Relaxed structures: I-4 Ni3P(110) on Cc Cu2SnS3(010)

3 cells of Ni3P(110) on 2 of Cu2SnS3(010), with [1-1-1] along [001]; the film is strained by +2.1% and −0.1% in the plane and −0.8% along its normal. The learned potential PET-MAD placed the film on the substrate, for up to three pairs of terminations. DFT then relaxed up to 6 Å on each side of the interface, with the rest of the substrate held and the rest of the film rigid, and the same atoms of each slab alone.

The interface (32 Cu, 72 Ni, 24 P, 48 S and 16 Sn atoms), relaxed in r2SCAN+rVV10:
192
Lattice="2.2248 6.2501 0 -11.0003 6.2501 0 0 0 48" pbc="T T F"
S 0.161 2.388 7.119
S -8.749 5.657 7.062
S -2.137 5.657 7.062
S -4.227 8.638 7.119
Sn -1.891 3.401 7.739
Sn -6.279 9.652 7.739
Cu -10.649 6.534 7.795
Cu -4.036 6.534 7.795
S -5.553 5.451 9.033
S 1.06 5.451 9.033
Cu -5.503 3.141 9.065
Cu 1.11 3.141 9.065
Cu -7.748 6.211 9.058
Cu -1.135 6.211 9.058
S -3.368 2.287 9.263
S -7.755 8.537 9.263
Sn -4.311 6.194 10.944
Sn -8.699 12.444 10.944
S -0.02 2.453 10.986
Cu -2.226 3.19 11.041
S -4.408 8.703 10.986
Cu -6.613 9.44 11.041
S -8.634 5.476 11.05
S -2.022 5.476 11.05
Cu -7.717 6.321 12.947
Cu -1.105 6.321 12.947
S -3.13 2.352 12.985
S -5.52 5.59 13.046
S 1.092 5.59 13.046
S -7.517 8.602 12.985
Sn -5.417 3.088 13.081
Sn -9.805 9.338 13.081
S -8.83 5.463 14.749
S -2.217 5.463 14.749
Cu -2.14 3.183 14.864
Cu -10.947 6.308 14.893
Cu -4.334 6.308 14.893
Cu -6.528 9.433 14.864
S -0.023 2.338 15.007
S -4.411 8.588 15.007
S -3.326 2.464 16.71
Sn -7.611 6.213 16.675
Sn -0.999 6.213 16.675
S -7.714 8.715 16.71
Cu -5.523 3.196 16.809
Cu 1.089 3.196 16.809
S -5.324 5.477 16.771
S 1.289 5.477 16.771
Cu -0.023 0.071 18.68
S 0.177 2.352 18.718
Cu -4.411 6.321 18.68
S -4.211 8.602 18.718
Sn -2.111 3.088 18.814
S -8.827 5.59 18.779
S -2.214 5.59 18.779
Sn -6.499 9.338 18.814
S -5.523 5.463 20.482
S 1.089 5.463 20.482
Cu -5.447 3.183 20.596
Cu -7.641 6.308 20.626
Cu -1.028 6.308 20.626
Cu -9.835 9.433 20.596
S -3.33 2.338 20.74
S -7.717 8.588 20.74
S -0.02 2.465 22.443
Sn -10.917 6.213 22.408
Sn -4.305 6.213 22.408
S -4.408 8.715 22.443
Cu -2.217 3.196 22.542
S -8.63 5.477 22.504
S -2.017 5.477 22.504
Cu -6.605 9.446 22.542
S -3.135 2.358 24.417
Cu -7.773 6.306 24.439
Cu -1.074 6.334 24.43
S -7.547 8.561 24.401
Sn -5.412 3.111 24.548
S -5.567 5.612 24.451
S 1.096 5.556 24.542
Sn -9.832 9.306 24.569
Cu -4.223 6.412 26.098
S -8.874 5.407 26.187
Cu -2.199 3.3 26.261
S -2.143 5.544 26.282
Cu -6.567 9.395 26.272
S -0.173 2.225 26.415
S -4.444 8.657 26.469
Cu -8.749 12.45 26.596
Cu -9.687 9.427 27.755
S -5.279 5.659 27.933
S -3.385 2.589 28.036
S -7.673 8.506 28.018
Sn -7.696 6.023 28.236
Cu -5.537 3.383 28.281
S 1.113 5.326 28.332
Sn -2.005 6.487 28.592
Ni -4.269 6.019 29.914
Ni -3.141 3.496 30.064
Ni 1.3 3.776 30.126
Ni 0.114 6.039 30.129
Ni -5.316 9.975 30.168
Ni -7.422 8.389 30.279
Ni -3.094 8.254 30.44
Ni -0.818 2.041 30.48
P -5.353 4.207 30.541
Ni -8.594 6.07 30.472
P -0.966 4.185 30.584
P -7.524 10.552 30.643
P -5.274 7.816 30.832
P -9.68 7.886 30.95
P -0.789 7.804 31.071
Ni -2.141 5.95 31.236
Ni -8.718 12.271 31.337
Ni -6.396 5.963 31.357
Ni -8.606 9.504 32.24
Ni -2.056 3.283 32.275
Ni -4.154 4.534 32.339
Ni -4.193 9.531 32.273
Ni 0.253 4.516 32.403
Ni -6.297 10.779 32.472
Ni -4.21 6.926 32.613
Ni 0.241 6.886 32.743
Ni -6.408 8.164 32.742
Ni 0.159 1.896 32.846
Ni -8.589 6.957 32.751
Ni -2.034 8.122 32.833
Ni -6.477 5.505 33.724
Ni -2.074 5.51 33.672
Ni -8.658 11.758 33.71
P -5.246 3.635 34.023
P -0.853 3.626 34.037
P -7.45 9.869 34.037
P -5.398 7.207 34.521
Ni -3.038 3.241 34.592
P -9.818 7.202 34.59
P -1.017 7.189 34.586
Ni -9.616 9.487 34.59
Ni -5.23 9.481 34.588
Ni -4.22 5.393 34.927
Ni 0.185 5.378 34.947
Ni -7.605 7.781 34.948
Ni -1.067 1.518 34.97
Ni -8.626 5.391 34.958
Ni -3.25 7.773 34.953
Ni -5.445 3.619 36.269
Ni -1.037 3.619 36.269
Ni -6.415 6.016 36.331
Ni -2.007 6.016 36.331
Ni -7.629 9.869 36.269
Ni -8.599 12.266 36.331
Ni -3.05 1.923 36.644
Ni -9.641 8.174 36.644
Ni -5.233 8.174 36.644
P -3.207 4.204 36.671
P 1.201 4.204 36.671
P -5.391 10.454 36.671
P -0.842 1.543 37.202
P -7.434 7.793 37.202
P -3.026 7.793 37.202
Ni -8.677 5.904 37.526
Ni -4.269 5.904 37.526
Ni 0.14 5.904 37.526
Ni -4.208 3.283 38.43
Ni 0.2 3.283 38.43
Ni -6.392 9.533 38.43
Ni -6.415 4.48 38.554
Ni -2.007 4.48 38.554
Ni -8.599 10.73 38.554
Ni 0.207 0.643 38.842
Ni -6.385 6.893 38.842
Ni -1.977 6.893 38.842
Ni -2.026 1.891 38.919
Ni -8.618 8.141 38.919
Ni -4.21 8.141 38.919
Ni -8.737 5.594 39.927
Ni -4.329 5.594 39.927
Ni 0.08 5.594 39.927
P -3.166 3.754 40.382
P 1.243 3.754 40.382
P -5.349 10.004 40.382
Ni -5.347 3.23 40.687
Ni -0.939 3.23 40.687
Ni -7.531 9.48 40.687
P -1.034 1.048 40.788
P -7.626 7.298 40.788
P -3.217 7.298 40.788
Ni -6.457 5.51 40.896
Ni -2.049 5.51 40.896
Ni -8.641 11.761 40.896
Ni -9.845 7.91 40.954
Ni -5.437 7.91 40.954
Ni -1.028 7.91 40.954

The strained slab of I-4 Ni3P(110) alone (72 Ni and 24 P atoms), relaxed in r2SCAN+rVV10:
96
Lattice="2.2248 6.2501 0 -11.0003 6.2501 0 0 0 24" pbc="T T F"
Ni -3.251 3.476 6.663
Ni 1.158 3.476 6.663
Ni -8.678 5.886 6.718
Ni -4.269 5.886 6.72
Ni 0.14 5.886 6.719
Ni -5.434 9.726 6.662
P -5.445 4.106 6.813
P -1.037 4.106 6.813
P -7.629 10.355 6.813
Ni -0.968 1.932 6.934
Ni -7.56 8.182 6.934
Ni -3.151 8.183 6.934
P -9.791 7.636 7.216
P -5.382 7.637 7.217
P -0.974 7.637 7.216
Ni -6.558 5.808 7.678
Ni -2.149 5.808 7.678
Ni -8.741 12.057 7.678
Ni -2.031 3.269 8.692
Ni -8.623 9.52 8.692
Ni -4.215 9.52 8.691
Ni -4.202 4.493 8.769
Ni 0.206 4.493 8.769
Ni -6.386 10.743 8.769
Ni -8.62 6.911 9.046
Ni -4.211 6.912 9.047
Ni 0.197 6.912 9.046
Ni 0.179 1.881 9.168
Ni -6.414 8.131 9.169
Ni -2.005 8.131 9.168
Ni -6.506 5.522 10.079
Ni -2.098 5.522 10.079
Ni -8.69 11.772 10.08
P -5.28 3.639 10.419
P -0.871 3.64 10.419
P -7.463 9.889 10.419
P -9.828 7.207 10.92
P -5.42 7.207 10.921
P -1.011 7.207 10.92
Ni -3.07 3.24 10.971
Ni -9.662 9.49 10.971
Ni -5.253 9.49 10.971
Ni -1.066 1.525 11.317
Ni -8.65 5.396 11.325
Ni -4.242 5.396 11.325
Ni 0.167 5.396 11.325
Ni -7.659 7.775 11.317
Ni -3.25 7.775 11.317
Ni -5.466 3.618 12.639
Ni -1.057 3.618 12.639
Ni -7.649 9.868 12.639
Ni -6.436 6.015 12.701
Ni -2.027 6.015 12.701
Ni -8.619 12.265 12.701
Ni -3.07 1.922 13.014
P -3.228 4.203 13.041
P 1.181 4.203 13.041
Ni -9.662 8.172 13.014
Ni -5.253 8.172 13.014
P -5.411 10.453 13.041
P -0.862 1.542 13.572
P -7.454 7.792 13.572
P -3.046 7.792 13.572
Ni -8.697 5.903 13.895
Ni -4.289 5.903 13.895
Ni 0.119 5.903 13.895
Ni -4.229 3.281 14.8
Ni 0.18 3.281 14.8
Ni -6.412 9.531 14.8
Ni -6.435 4.479 14.924
Ni -2.027 4.479 14.924
Ni -8.619 10.729 14.924
Ni 0.186 0.642 15.212
Ni -6.405 6.892 15.212
Ni -1.997 6.892 15.212
Ni -2.047 1.89 15.289
Ni -8.639 8.14 15.289
Ni -4.23 8.14 15.289
Ni -8.757 5.593 16.297
Ni -4.349 5.593 16.297
Ni 0.059 5.593 16.297
P -3.186 3.753 16.752
P 1.222 3.753 16.752
P -5.37 10.003 16.752
Ni -5.368 3.229 17.057
Ni -0.959 3.229 17.057
Ni -7.551 9.479 17.057
P -1.054 1.047 17.157
P -7.646 7.297 17.157
P -3.238 7.297 17.157
Ni -6.478 5.509 17.266
Ni -2.069 5.509 17.266
Ni -9.865 7.909 17.324
Ni -5.457 7.909 17.324
Ni -1.049 7.909 17.324
Ni -8.661 11.759 17.266

The interface (32 Cu, 72 Ni, 24 P, 48 S and 16 Sn atoms), relaxed in r2SCAN+rVV10:
192
Lattice="2.2248 6.2501 0 -11.0003 6.2501 0 0 0 50.4" pbc="T T F"
S -5.373 5.85 7.386
S 1.24 5.85 7.386
Cu -7.228 5.852 8.372
Cu -0.615 5.852 8.372
Sn -0.016 0.063 9.466
Sn -4.404 6.313 9.466
S 0.069 2.545 9.619
S -4.319 8.795 9.619
S -8.751 5.454 9.785
S -2.138 5.454 9.785
Cu -1.909 3.302 10.274
Cu -6.296 9.552 10.274
Cu -7.658 6.237 11.639
Cu -1.045 6.237 11.639
S -3.175 2.267 11.727
Sn -5.431 3.097 11.745
S -5.464 5.602 11.682
S 1.149 5.602 11.682
S -7.562 8.518 11.727
Sn -9.818 9.347 11.745
S -8.83 5.463 13.427
S -2.217 5.463 13.427
Cu -2.14 3.183 13.541
Cu -6.528 9.433 13.541
Cu -10.947 6.308 13.571
Cu -4.334 6.308 13.571
S -0.023 2.338 13.685
S -4.411 8.588 13.685
S -3.326 2.464 15.388
S -5.324 5.477 15.449
S 1.289 5.477 15.449
Sn -7.611 6.213 15.353
Sn -0.999 6.213 15.353
S -7.714 8.715 15.388
Cu -5.523 3.196 15.487
Cu 1.089 3.196 15.487
Cu -0.023 0.071 17.358
S 0.177 2.352 17.396
Cu -4.411 6.321 17.358
S -4.211 8.602 17.396
Sn -2.111 3.088 17.492
S -8.827 5.59 17.457
S -2.214 5.59 17.457
Sn -6.499 9.338 17.492
S -5.523 5.463 19.16
S 1.089 5.463 19.16
Cu -5.447 3.183 19.274
Cu -7.641 6.308 19.304
Cu -1.028 6.308 19.304
Cu -9.835 9.433 19.274
S -3.33 2.338 19.418
S -7.717 8.588 19.418
S -0.02 2.465 21.121
Sn -10.917 6.213 21.086
Sn -4.305 6.213 21.086
S -4.408 8.715 21.121
Cu -2.217 3.196 21.22
S -8.63 5.477 21.182
S -2.017 5.477 21.182
Cu -6.605 9.446 21.22
S -3.13 2.352 23.128
Cu -7.717 6.321 23.09
Cu -1.105 6.321 23.09
S -7.517 8.602 23.128
Sn -5.417 3.088 23.225
S -5.52 5.59 23.19
S 1.092 5.59 23.19
Sn -9.805 9.338 23.225
S -8.83 5.463 24.893
S -2.217 5.463 24.893
Cu -2.14 3.183 25.007
Cu -10.947 6.308 25.036
Cu -4.334 6.308 25.036
Cu -6.528 9.433 25.007
S -4.41 8.588 25.145
S -0.038 2.332 25.153
S -7.78 8.663 26.749
Cu -5.291 3.145 26.826
Sn -7.647 6.177 26.847
Sn -1.008 6.3 26.809
S -5.356 5.432 26.875
S 1.241 5.419 26.884
S -3.143 2.498 26.986
Cu 1.028 3.122 27.028
Cu -10.845 6.617 28.348
Cu -4.114 6.58 28.269
S -4.275 8.748 28.669
S -2.18 5.607 28.803
Sn -6.627 9.353 28.849
S -8.925 5.564 28.888
S 0.166 2.453 29.033
Sn -2.247 3.145 29.576
S -7.326 7.758 30.577
Cu -9.579 8.354 30.842
Cu -3.988 8.821 30.824
S -2.09 7.458 31.199
Ni -2.561 4.383 32.147
Ni -7.079 4.429 32.282
Ni -3.737 6.788 32.35
Ni -9.197 10.693 32.273
Ni -8.093 6.855 32.399
Ni 0.801 6.876 32.426
Ni -6.947 9.097 32.388
Ni -0.267 2.873 32.538
P -4.873 4.989 32.509
P -0.332 5.043 32.522
P -7.031 11.299 32.55
Ni -4.63 2.817 32.642
P -4.803 8.607 33.045
P -2.417 2.422 33.131
P -9.155 8.648 33.121
Ni -1.496 6.746 33.299
Ni -5.938 6.705 33.431
Ni -10.337 6.751 33.421
Ni -5.872 4.077 34.334
Ni -1.452 4.162 34.311
Ni -8.021 10.325 34.33
Ni -3.63 5.307 34.424
Ni 0.813 5.339 34.471
Ni -8.03 5.352 34.462
Ni -1.426 1.486 34.849
Ni -8.053 7.732 34.83
Ni -3.656 7.724 34.78
Ni -3.669 2.709 34.942
Ni -5.891 8.97 34.901
Ni 0.715 2.726 34.961
Ni -1.535 6.357 35.735
Ni -10.331 6.345 35.802
Ni -5.934 6.329 35.806
P -4.703 4.463 36.105
P -0.3 4.466 36.108
P -6.887 10.716 36.114
P -4.861 8.028 36.65
P -2.684 1.772 36.681
Ni -6.892 4.068 36.664
Ni -2.466 4.083 36.669
P -9.265 8.033 36.685
Ni -9.055 10.333 36.678
Ni -8.077 6.218 37.036
Ni -3.664 6.217 37.017
Ni 0.734 6.214 37.026
Ni -7.086 8.615 37.049
Ni -2.704 8.607 37.042
Ni -0.516 2.362 37.065
Ni -4.899 4.46 38.357
Ni -0.491 4.46 38.357
Ni -10.277 6.857 38.419
Ni -5.869 6.857 38.419
Ni -1.46 6.857 38.419
Ni -7.083 10.71 38.357
Ni -2.503 2.764 38.732
Ni -9.095 9.014 38.732
Ni -4.686 9.014 38.732
P -7.069 5.045 38.758
P -2.661 5.045 38.758
P 1.748 5.045 38.758
P -0.295 2.383 39.29
P -6.887 8.633 39.29
P -2.479 8.633 39.29
Ni -8.131 6.745 39.613
Ni -3.722 6.745 39.613
Ni 0.686 6.745 39.613
Ni -3.662 4.123 40.518
Ni 0.747 4.123 40.518
Ni -5.845 10.373 40.518
Ni -5.869 5.32 40.641
Ni -1.46 5.321 40.641
Ni -8.052 11.571 40.641
Ni -10.247 7.734 40.93
Ni -5.838 7.734 40.93
Ni -1.43 7.734 40.93
Ni -1.48 2.732 41.006
Ni -8.072 8.982 41.006
Ni -3.663 8.982 41.006
Ni -8.191 6.435 42.014
Ni -3.782 6.435 42.014
Ni 0.626 6.435 42.014
P -7.028 4.595 42.47
P -2.619 4.595 42.47
P -9.211 10.845 42.47
Ni -4.801 4.071 42.775
Ni -0.392 4.071 42.775
Ni -6.984 10.32 42.775
P -0.487 1.889 42.875
P -7.079 8.139 42.875
P -2.671 8.139 42.875
Ni -2.707 2.501 43.042
Ni -10.319 6.351 42.983
Ni -5.911 6.351 42.983
Ni -1.502 6.351 42.983
Ni -9.299 8.751 43.042
Ni -4.89 8.751 43.042
